Relaxed point defects in KNdS2 (R-3m)

Each is one defect in a periodic cell, named by the atoms that it adds and removes. Nearby atoms may have rearranged, and its site needn't be the most stable one. Unless it was free, the lattice is the bulk crystal's, which may come from another functional.

Nd in place of one K atom (K11Nd13S24, charge +2), loosely relaxed in r2SCAN+rVV10:
48
Lattice="-8.3415 2.408 -7.2859 -2.0854 -8.4279 -7.2859 -10.4268 1.204 7.2859" pbc="T T T"
Nd -10.423 -3.603 -10.965
S -10.427 -6.02 -9.467
S -12.518 -2.452 -9.452
S -6.309 -6.001 -9.44
S -8.345 -2.466 -9.438
K -16.564 -4.818 -7.287
K -12.497 -4.847 -7.289
K -8.374 -4.839 -7.301
K -10.487 -1.308 -7.293
K -6.214 -1.275 -7.284
K -14.597 -1.205 -7.286
S -4.06 -7.293 -5.406
S -18.878 -3.68 -5.403
S -8.348 0.13 -5.408
S -6.235 -3.604 -5.175
S -8.383 -7.245 -5.126
S -14.56 -3.632 -5.129
S -10.464 -3.636 -5.123
S -12.55 -0.023 -5.136
Nd -6.281 -6.011 -3.673
Nd -16.659 -2.396 -3.664
Nd -8.341 -2.429 -3.675
Nd -10.418 1.207 -3.679
Nd -6.251 1.195 -3.679
Nd -14.607 -6.015 -3.608
Nd -10.429 -6.023 -3.611
Nd -12.517 -2.39 -3.614
Nd -4.196 -2.42 -3.627
Nd -14.582 1.193 -3.614
S -10.394 -1.181 -2.167
S -6.295 -1.19 -2.16
S -12.471 2.422 -2.167
S -8.303 -4.792 -2.148
S -14.618 -1.214 -2.114
S -12.504 -4.954 -1.883
S -1.973 -1.139 -1.884
S -16.8 2.478 -1.882
K -14.639 -3.544 -0.008
K -10.371 -3.51 0.003
K -12.483 0.02 0.014
K -8.358 0.029 -0.002
K -4.29 -0.001 -0.006
Nd -0.003 0 0
S -12.51 -2.356 2.15
S -8.339 -2.366 2.159
S -14.548 1.185 2.151
S -10.427 1.202 2.181
Nd -10.431 -1.219 3.677
